Relaxed structures from a DFT study of these cases:
- pseudomorphic Ag on bare TiN(100)
- Ag (Fm-3m)

They can include metastable forms and reference structures, such as a clean host or a free molecule. Learned potentials proposed many of the starting structures, and made any amorphous part.

A clean slab (8 N and 8 Ti atoms), relaxed in r2SCAN+rVV10 with the first 4 atoms held:
16
Lattice="2.4854 -1.6569 0 1.6569 2.4854 0 0 0 36.8" pbc="T T F"
Ti 0 0 2
N 2.071 0.414 2
N 0 0 4.112
Ti 2.071 0.414 4.112
Ti 0 0 6.239
N 2.071 0.414 6.229
N 0 0 8.329
Ti 2.071 0.414 8.356
Ti 0 0 10.432
N 2.071 0.414 10.469
N 0 0 12.552
Ti 2.071 0.414 12.581
Ti 0 0 14.664
N 2.071 0.414 14.688
Ti 2.071 0.414 16.674
N 0 0 16.843

Whole layers (1 Ag, 8 N and 8 Ti atoms), relaxed in r2SCAN+rVV10 with the first 4 atoms held:
17
Lattice="2.4854 -1.6569 0 1.6569 2.4854 0 0 0 36.8" pbc="T T F"
Ti 0 0 2
N 2.071 0.414 2
N 0 0 4.112
Ti 2.071 0.414 4.112
Ti 0.001 0 6.238
N 2.072 0.414 6.228
N 0.001 -0.001 8.328
Ti 2.072 0.414 8.356
Ti 0.002 -0.001 10.435
N 2.073 0.413 10.466
N 0.002 -0.001 12.551
Ti 2.073 0.413 12.571
Ti 0.003 -0.002 14.67
N 2.074 0.413 14.705
Ti 2.074 0.412 16.749
N 0.002 -0.001 16.767
Ag 0.03 -0.02 19.245

Whole layers (1 Ag, 8 N and 8 Ti atoms), relaxed in r2SCAN+rVV10 with the first 4 atoms held:
17
Lattice="2.4854 -1.6569 0 1.6569 2.4854 0 0 0 36.8" pbc="T T F"
Ti 0 0 2
N 2.071 0.414 2
N 0 0 4.112
Ti 2.071 0.414 4.112
Ti 2.485 -1.656 6.239
N 2.07 0.415 6.229
N 2.484 -1.656 8.329
Ti 2.07 0.415 8.356
Ti 2.484 -1.656 10.435
N 2.069 0.416 10.469
N 2.483 -1.655 12.553
Ti 2.069 0.416 12.576
Ti 2.483 -1.655 14.678
N 2.068 0.416 14.705
Ti 2.068 0.416 16.743
N 2.483 -1.655 16.777
Ag 2.071 0.414 19.615

Whole layers (1 Ag, 8 N and 8 Ti atoms), relaxed in r2SCAN+rVV10 with the first 4 atoms held:
17
Lattice="2.4854 -1.6569 0 1.6569 2.4854 0 0 0 36.8" pbc="T T F"
Ti 0 0 2
N 2.071 0.414 2
N 0 0 4.112
Ti 2.071 0.414 4.112
Ti 0 0 6.238
N 2.071 0.414 6.228
N 0 0 8.329
Ti 2.071 0.414 8.356
Ti 0 0 10.435
N 2.071 0.414 10.467
N 0 0 12.552
Ti 2.071 0.414 12.574
Ti 0 0 14.676
N 2.071 0.414 14.704
Ti 2.071 0.414 16.747
N 0 0 16.773
Ag 1.243 -0.828 19.412

A clean slab (8 N and 8 Ti atoms), relaxed in PBEsol with the first 4 atoms held:
16
Lattice="2.4854 -1.6569 0 1.6569 2.4854 0 0 0 36.8" pbc="T T F"
Ti 0 0 2
N 2.071 0.414 2
N 0 0 4.112
Ti 2.071 0.414 4.112
Ti 0 0 6.221
N 2.071 0.414 6.211
N 0 0 8.297
Ti 2.071 0.414 8.322
Ti 0 0 10.387
N 2.071 0.414 10.421
N 0 0 12.491
Ti 2.071 0.414 12.517
Ti 0 0 14.587
N 2.071 0.414 14.61
Ti 2.071 0.414 16.581
N 0 0 16.752

Whole layers (1 Ag, 8 N and 8 Ti atoms), relaxed in PBEsol with the first 4 atoms held:
17
Lattice="2.4854 -1.6569 0 1.6569 2.4854 0 0 0 36.8" pbc="T T F"
Ti 0 0 2
N 2.071 0.414 2
N 0 0 4.112
Ti 2.071 0.414 4.112
Ti 2.484 -1.656 6.22
N 2.07 0.415 6.21
N 2.483 -1.656 8.297
Ti 2.069 0.416 8.323
Ti 2.483 -1.655 10.391
N 2.068 0.416 10.42
N 2.482 -1.655 12.493
Ti 2.068 0.417 12.512
Ti 2.482 -1.654 14.594
N 2.068 0.417 14.629
N 2.481 -1.654 16.684
Ti 2.067 0.417 16.657
Ag 2.481 -1.654 19.077

A clean slab (8 N and 8 Ti atoms), relaxed in rev-vdW-DF2 with the first 4 atoms held:
16
Lattice="2.4854 -1.6569 0 1.6569 2.4854 0 0 0 36.8" pbc="T T F"
Ti 0 0 2
N 2.071 0.414 2
N 0 0 4.112
Ti 2.071 0.414 4.112
Ti 0 0 6.242
N 2.071 0.414 6.233
N 0 0 8.336
Ti 2.071 0.414 8.365
Ti 0 0 10.444
N 2.071 0.414 10.482
N 0 0 12.568
Ti 2.071 0.414 12.596
Ti 0 0 14.682
N 2.071 0.414 14.709
Ti 2.071 0.414 16.697
N 0 0 16.867

Whole layers (1 Ag, 8 N and 8 Ti atoms), relaxed in rev-vdW-DF2 with the first 4 atoms held:
17
Lattice="2.4854 -1.6569 0 1.6569 2.4854 0 0 0 36.8" pbc="T T F"
Ti 0 0 2
N 2.071 0.414 2
N 0 0 4.112
Ti 2.071 0.414 4.112
Ti 0.001 0 6.241
N 2.072 0.414 6.233
N 0.001 -0.001 8.336
Ti 2.072 0.413 8.365
Ti 0.002 -0.001 10.447
N 2.073 0.413 10.48
N 0.002 -0.002 12.569
Ti 2.073 0.413 12.59
Ti 0.003 -0.002 14.691
N 2.074 0.413 14.724
N 0.002 -0.002 16.8
Ti 2.074 0.412 16.768
Ag 0.009 -0.006 19.301

A clean slab (8 N and 8 Ti atoms), relaxed in RPBE with the first 4 atoms held:
16
Lattice="2.4854 -1.6569 0 1.6569 2.4854 0 0 0 36.8" pbc="T T F"
Ti 0 0 2
N 2.071 0.414 2
N 0 0 4.112
Ti 2.071 0.414 4.112
Ti 0 0 6.279
N 2.071 0.414 6.272
N 0 0 8.402
Ti 2.071 0.414 8.438
Ti 0 0 10.537
N 2.071 0.414 10.585
N 0 0 12.699
Ti 2.071 0.414 12.734
Ti 0 0 14.848
N 2.071 0.414 14.868
Ti 2.071 0.414 16.881
N 0 0 17.077

Whole layers (1 Ag, 8 N and 8 Ti atoms), relaxed in RPBE with the first 4 atoms held:
17
Lattice="2.4854 -1.6569 0 1.6569 2.4854 0 0 0 36.8" pbc="T T F"
Ti 0 0 2
N 2.071 0.414 2
N 0 0 4.112
Ti 2.071 0.414 4.112
Ti 0.002 -0.001 6.278
N 2.073 0.413 6.271
N 0.003 -0.002 8.401
Ti 2.074 0.412 8.438
Ti 0.004 -0.003 10.542
N 2.075 0.411 10.583
N 0.005 -0.004 12.7
Ti 2.077 0.411 12.726
Ti 0.006 -0.004 14.858
N 2.078 0.41 14.886
Ti 2.078 0.41 16.949
N 0.007 -0.005 17.002
Ag 4.141 0.829 19.723

Whole layers (1 Ag, 8 N and 8 Ti atoms), relaxed in r2SCAN+rVV10 with the first 4 atoms held:
17
Lattice="2.4854 -1.6569 0 1.6569 2.4854 0 0 0 36.8" pbc="T T F"
Ti 0 0 2
N 2.071 0.414 2
N 0 0 4.112
Ti 2.071 0.414 4.112
Ti 2.485 -1.657 6.238
N 2.071 0.415 6.229
N 2.484 -1.656 8.328
Ti 2.07 0.415 8.356
Ti 2.484 -1.656 10.435
N 2.069 0.416 10.467
N 2.483 -1.655 12.553
Ti 2.069 0.416 12.573
Ti 2.482 -1.655 14.672
N 2.068 0.416 14.706
N 2.482 -1.655 16.769
Ti 2.067 0.417 16.751
Ag 2.467 -1.643 19.25

Whole layers (2 Ag, 8 N and 8 Ti atoms), relaxed in PBEsol with the first 4 atoms held:
18
Lattice="2.4854 -1.6569 0 1.6569 2.4854 0 0 0 36.8" pbc="T T F"
Ti 0 0 2
N 2.071 0.414 2
N 0 0 4.112
Ti 2.071 0.414 4.112
Ti 0 0 6.218
N 2.071 0.414 6.213
N 0.001 0 8.297
Ti 2.072 0.414 8.326
Ti 0.001 0 10.391
N 2.072 0.414 10.419
N 0.001 -0.001 12.498
Ti 2.072 0.414 12.505
Ti 0.001 -0.001 14.594
N 2.072 0.413 14.62
Ti 2.073 0.413 16.634
N 0.001 -0.001 16.708
Ag 0.004 -0.003 19.015
Ag 2.075 0.412 20.847

Whole layers (2 Ag, 8 N and 8 Ti atoms), relaxed in rev-vdW-DF2 with the first 4 atoms held:
18
Lattice="2.4854 -1.6569 0 1.6569 2.4854 0 0 0 36.8" pbc="T T F"
Ti 0 0 2
N 2.071 0.414 2
N 0 0 4.112
Ti 2.071 0.414 4.112
Ti 0 0 6.239
N 2.071 0.414 6.234
N 0 0 8.334
Ti 2.071 0.414 8.368
Ti 0 0 10.446
N 2.071 0.414 10.478
N 0.001 0 12.572
Ti 2.072 0.414 12.581
Ti 0.001 0 14.691
N 2.071 0.414 14.715
N 0.001 0 16.819
Ti 2.072 0.414 16.752
Ag 0.013 -0.008 19.213
Ag 2.085 0.405 21.131

Whole layers (2 Ag, 8 N and 8 Ti atoms), relaxed in RPBE with the first 4 atoms held:
18
Lattice="2.4854 -1.6569 0 1.6569 2.4854 0 0 0 36.8" pbc="T T F"
Ti 0 0 2
N 2.071 0.414 2
N 0 0 4.112
Ti 2.071 0.414 4.112
Ti 2.485 -1.657 6.276
N 2.071 0.415 6.272
N 2.485 -1.656 8.4
Ti 2.071 0.415 8.441
Ti 2.484 -1.656 10.541
N 2.07 0.415 10.582
N 2.484 -1.656 12.704
Ti 2.07 0.415 12.72
Ti 2.484 -1.656 14.861
N 2.069 0.416 14.881
Ti 2.069 0.416 16.949
N 2.483 -1.656 17.02
Ag 2.479 -1.653 19.61
Ag 2.064 0.419 21.646

Whole layers (2 Ag, 8 N and 8 Ti atoms), relaxed in r2SCAN+rVV10 with the first 4 atoms held:
18
Lattice="2.4854 -1.6569 0 1.6569 2.4854 0 0 0 36.8" pbc="T T F"
Ti 0 0 2
N 2.071 0.414 2
N 0 0 4.112
Ti 2.071 0.414 4.112
N 2.072 0.413 6.23
Ti 1.658 2.484 6.235
N 1.659 2.482 8.326
Ti 2.074 0.411 8.359
Ti 1.661 2.481 10.434
N 2.075 0.41 10.465
Ti 2.076 0.408 12.565
N 1.662 2.48 12.556
N 2.077 0.407 14.694
Ti 1.663 2.478 14.672
Ti 2.079 0.406 16.728
N 1.664 2.477 16.792
Ag 1.677 2.468 19.178
Ag 2.092 0.397 21.047

Whole layers (3 Ag, 8 N and 8 Ti atoms), relaxed in PBEsol with the first 4 atoms held:
19
Lattice="2.4854 -1.6569 0 1.6569 2.4854 0 0 0 36.8" pbc="T T F"
Ti 0 0 2
N 2.071 0.414 2
N 0 0 4.112
Ti 2.071 0.414 4.112
Ti 2.485 -1.657 6.216
N 2.071 0.414 6.212
N 2.485 -1.657 8.295
Ti 2.071 0.415 8.324
Ti 2.485 -1.657 10.39
N 2.07 0.415 10.416
N 2.484 -1.657 12.494
Ti 2.07 0.415 12.5
N 2.07 0.415 14.617
Ti 4.141 0.829 14.587
Ti 2.07 0.415 16.628
N 2.484 -1.656 16.697
Ag 4.14 0.829 18.982
Ag 2.069 0.415 20.867
Ag 4.14 0.83 22.723

Whole layers (3 Ag, 8 N and 8 Ti atoms), relaxed in rev-vdW-DF2 with the first 4 atoms held:
19
Lattice="2.4854 -1.6569 0 1.6569 2.4854 0 0 0 36.8" pbc="T T F"
Ti 0 0 2
N 2.071 0.414 2
N 0 0 4.112
Ti 2.071 0.414 4.112
Ti 2.485 -1.657 6.237
N 2.071 0.414 6.235
N 4.142 0.828 8.335
Ti 2.071 0.414 8.366
Ti 4.141 0.829 10.448
N 2.07 0.414 10.478
Ti 2.07 0.414 12.581
N 4.141 0.828 12.572
N 2.07 0.414 14.716
Ti 4.141 0.828 14.686
Ti 2.07 0.414 16.746
N 4.141 0.828 16.816
Ag 0.003 -0.002 19.167
Ag 2.074 0.412 21.111
Ag 0.003 -0.002 23.045

Whole layers (3 Ag, 8 N and 8 Ti atoms), relaxed in RPBE with the first 4 atoms held:
19
Lattice="2.4854 -1.6569 0 1.6569 2.4854 0 0 0 36.8" pbc="T T F"
Ti 0 0 2
N 2.071 0.414 2
N 0 0 4.112
Ti 2.071 0.414 4.112
Ti 0 0 6.274
N 2.071 0.414 6.272
N 0 0 8.4
Ti 2.071 0.414 8.438
Ti 0 0 10.541
N 2.071 0.414 10.58
N 2.485 -1.657 12.702
Ti 2.071 0.414 12.718
Ti 2.485 -1.657 14.851
N 2.071 0.415 14.88
Ti 2.071 0.415 16.937
N 2.485 -1.657 17.021
Ag 0.004 -0.001 19.521
Ag 2.076 0.413 21.577
Ag 0.005 -0.002 23.626

Whole layers (3 Ag, 8 N and 8 Ti atoms), relaxed in r2SCAN+rVV10 with the first 4 atoms held:
19
Lattice="2.4854 -1.6569 0 1.6569 2.4854 0 0 0 36.8" pbc="T T F"
Ti 0 0 2
N 2.071 0.414 2
N 0 0 4.112
Ti 2.071 0.414 4.112
Ti 2.483 -1.656 6.233
N 2.069 0.415 6.23
N 4.139 0.83 8.326
Ti 2.067 0.416 8.357
Ti 4.137 0.831 10.435
N 2.066 0.417 10.464
Ti 2.064 0.418 12.563
N 4.136 0.832 12.554
N 2.063 0.418 14.694
Ti 4.135 0.832 14.664
Ti 2.063 0.418 16.721
N 4.134 0.833 16.785
Ag 4.135 0.832 19.128
Ag 2.064 0.418 21.033
Ag 4.136 0.832 22.925
